Relaxed surfaces of InS (Fm-3m)

Miller indices refer to the conventional cell with roughly a = 5.5 Å. A slab's termination, or an adsorbate's site, needn't be the most stable one. Unless it was free, the lattice is the bulk crystal's, which may come from another functional.

A (211) slab (28 In and 28 S atoms), relaxed in r2SCAN with the first 28 atoms held:
56
Lattice="7.9698 0 0 0 9.7609 0 0 0 30.4447" pbc="T T F"
In 0 3.254 11.771
In 3.985 3.254 11.771
S 0 8.134 11.771
S 3.985 8.134 11.771
In 1.992 0 12.922
In 5.977 0 12.922
S 1.992 4.88 12.922
S 5.977 4.88 12.922
S 0 1.627 14.072
S 3.985 1.627 14.072
In 0 6.507 14.072
In 3.985 6.507 14.072
In 1.992 3.254 15.222
In 5.977 3.254 15.222
S 1.992 8.134 15.222
S 5.977 8.134 15.222
In 0 0 16.373
In 3.985 0 16.373
S 0 4.88 16.373
S 3.985 4.88 16.373
S 1.992 1.627 17.523
S 5.977 1.627 17.523
In 1.992 6.507 17.523
In 5.977 6.507 17.523
In 0 3.254 18.673
In 3.985 3.254 18.673
S 0 8.134 18.673
S 3.985 8.134 18.673
In 0 4.804 7.078
S 3.985 1.224 7.652
In 1.861 2.602 8.242
In 6.108 2.602 8.242
S 1.947 7.774 8.533
S 6.023 7.774 8.533
In 0 9.558 8.965
In 3.985 9.036 9.146
S 3.985 4.863 9.803
S 0 4.959 9.872
In 2.01 6.391 10.633
In 5.96 6.391 10.633
S 2.002 1.802 10.879
S 5.967 1.802 10.879
S 2.002 4.705 19.566
S 5.967 4.705 19.566
In 2.01 0.116 19.812
In 5.96 0.116 19.812
S 0 1.548 20.572
S 3.985 1.644 20.642
In 3.985 7.232 21.298
In 0 6.71 21.48
S 1.947 8.495 21.912
S 6.023 8.495 21.912
In 1.861 3.905 22.203
In 6.108 3.905 22.203
S 3.985 5.283 22.792
In 0 1.704 23.366

A (211) slab (14 In and 14 S atoms), relaxed in r2SCAN with the first 12 atoms held:
28
Lattice="3.9849 0 0 0 9.7609 0 0 0 29.2944" pbc="T T F"
S 0 1.627 11.771
In 0 6.507 11.771
In 1.992 3.254 12.922
S 1.992 8.134 12.922
In 0 0 14.072
S 0 4.88 14.072
S 1.992 1.627 15.222
In 1.992 6.507 15.222
In 0 3.254 16.373
S 0 8.134 16.373
In 1.992 0 17.523
S 1.992 4.88 17.523
In 0 8.43 7.108
S 0 4.471 7.516
In 1.992 6.056 8.062
S 1.992 1.37 8.586
In 0 2.793 9.301
S 0 8.271 9.875
S 1.992 5.056 10.736
In 1.992 9.709 10.696
S 0 1.451 18.558
In 0 6.559 18.598
S 1.992 7.997 19.419
In 1.992 3.714 19.993
S 0 5.138 20.708
In 0 0.451 21.232
S 1.992 2.036 21.778
In 1.992 7.839 22.186

A (331) slab (24 In and 24 S atoms), relaxed in r2SCAN with the first 22 atoms held:
48
Lattice="7.9698 0 0 1.9924 8.6849 0 0 0 29.8544" pbc="T T F"
S 1.992 6.856 11.695
S 5.977 6.856 11.695
In 1.992 4.114 12.341
In 5.977 4.114 12.341
S 1.992 1.371 12.988
S 5.977 1.371 12.988
In 3.985 7.314 13.634
In 7.97 7.314 13.634
S 3.985 4.571 14.281
S 7.97 4.571 14.281
In 3.985 1.828 14.927
In 7.97 1.828 14.927
S 1.992 7.771 15.574
S 5.977 7.771 15.574
In 1.992 5.028 16.22
In 5.977 5.028 16.22
S 1.992 2.285 16.867
S 5.977 2.285 16.867
In 3.985 8.228 17.513
In 7.97 8.228 17.513
S 3.985 5.485 18.159
S 7.97 5.485 18.159
In 7.924 0.136 7.214
In 6.078 3.439 8.107
In 1.987 3.327 8.187
S 1.976 6.145 8.162
S 5.975 6.114 8.173
S 1.919 0.42 9.429
S 6.034 0.423 9.438
In 4.001 6.498 9.719
In 7.936 6.525 9.734
S 7.991 3.648 10.521
S 3.952 3.659 10.483
In 3.976 0.983 11.001
In 7.965 0.973 11.076
In 3.99 2.683 18.779
In 7.979 2.674 18.853
S 3.964 0.009 19.334
S 2.025 8.683 19.371
In 1.977 5.844 20.135
In 6.011 5.817 20.121
S 2.066 3.237 20.425
S 5.921 3.234 20.417
In 5.876 0.218 21.747
In 1.998 0.329 21.667
S 4.002 6.196 21.692
S 7.972 6.227 21.681
In 4.031 3.52 22.64

A (111) slab (5 In and 5 S atoms), relaxed in r2SCAN with the first 4 atoms held:
10
Lattice="3.9849 0 0 -1.9924 3.451 0 0 0 28.9814" pbc="T T F"
In 0 2.301 12.05
S 0 0 13.677
In 1.992 1.15 15.304
S 0 2.301 16.931
S 0 2.301 7.606
In 0 0 8.72
S 1.992 1.15 10.567
In 0 0 18.55
S 1.992 1.15 20.192
In 0 2.301 21.931

A (311) slab (9 In and 9 S atoms), relaxed in r2SCAN with the first 8 atoms held:
18
Lattice="3.9849 0 0 -1.9924 6.6082 0 0 0 28.7829" pbc="T T F"
In 0 3.604 11.418
S 1.992 5.407 12.267
In 1.992 0.601 13.117
S 0 2.403 13.967
In 1.992 4.205 14.816
S 0 6.007 15.666
In 0 1.201 16.515
S 1.992 3.004 17.365
S 0.002 1.502 7.363
In 1.994 2.914 8.177
S 0.002 4.833 8.96
In 1.994 6.588 9.5
S 1.995 1.863 10.628
In 0 4.814 18.204
S 1.992 6.436 18.758
In 1.992 1.963 20.434
S -0.001 3.924 20.597
In 1.992 5.86 21.541
